Relaxed crystal structures

Ba5CdZn2 (I4/mcm), relaxed in r2SCAN+rVV10:
{"group": "I4/mcm", "cell": {"a": 8.59, "c": 18.019}, "sites": [["Ba", "4c", 0, 0, 0], ["Ba", "16l", 0.181, 0.681, 0.1442], ["Cd", "4a", 0, 0, 0.25], ["Zn", "8h", 0.3977, 0.8977, 0]]}

Ba2Rh3Sn (R-3m), relaxed in r2SCAN+rVV10:
{"group": "R-3m", "cell": {"a": 5.962, "c": 12.675}, "sites": [["Ba", "6c", 0, 0, 0.3693], ["Rh", "9d", 0.5, 0, 0.5], ["Sn", "3a", 0, 0, 0]]}

Ba2NiGa (R3m), relaxed in r2SCAN+rVV10:
{"group": "R3m", "cell": {"a": 4.327, "c": 25.98}, "sites": [["Ba", "3a", 0, 0, 0], ["Ba", "3a", 0, 0, 0.1677], ["Ni", "3a", 0, 0, 0.4173], ["Ga", "3a", 0, 0, 0.7505]]}

Ba2NiGa (Amm2), relaxed in r2SCAN+rVV10:
{"group": "Amm2", "cell": {"a": 4.351, "b": 5.08, "c": 11.245}, "sites": [["Ba", "2a", 0, 0, 0.14], ["Ba", "2b", 0.5, 0, 0.8438], ["Ni", "2a", 0, 0, 0.4495], ["Ga", "2b", 0.5, 0, 0.5325]]}

Ba4Au3Ga (Pmm2), relaxed in r2SCAN+rVV10:
{"group": "Pmm2", "cell": {"a": 4.565, "b": 4.854, "c": 12.007}, "sites": [["Ba", "1a", 0, 0, 0], ["Ba", "1b", 0, 0.5, 0.2863], ["Ba", "1c", 0.5, 0, 0.5053], ["Ba", "1d", 0.5, 0.5, 0.7783], ["Au", "1a", 0, 0, 0.7151], ["Au", "1b", 0, 0.5, 0.5675], ["Au", "1c", 0.5, 0, 0.1998], ["Ga", "1d", 0.5, 0.5, 0.0844]]}

Ba2NiGa (R3m), relaxed in PBEsol:
{"group": "R3m", "cell": {"a": 4.322, "c": 25.335}, "sites": [["Ba", "3a", 0, 0, 0], ["Ba", "3a", 0, 0, 0.1653], ["Ni", "3a", 0, 0, 0.4159], ["Ga", "3a", 0, 0, 0.7493]]}

Ba3Al2Ge3 (Cmcm), relaxed in r2SCAN+rVV10:
{"group": "Cmcm", "cell": {"a": 4.595, "b": 12.906, "c": 15.313}, "sites": [["Ba", "4c", 0, 0.1439, 0.25], ["Ba", "8f", 0, 0.4297, 0.1038], ["Al", "8f", 0, 0.2653, 0.5949], ["Ge", "4c", 0, 0.8334, 0.25], ["Ge", "8f", 0, 0.1529, 0.045]]}
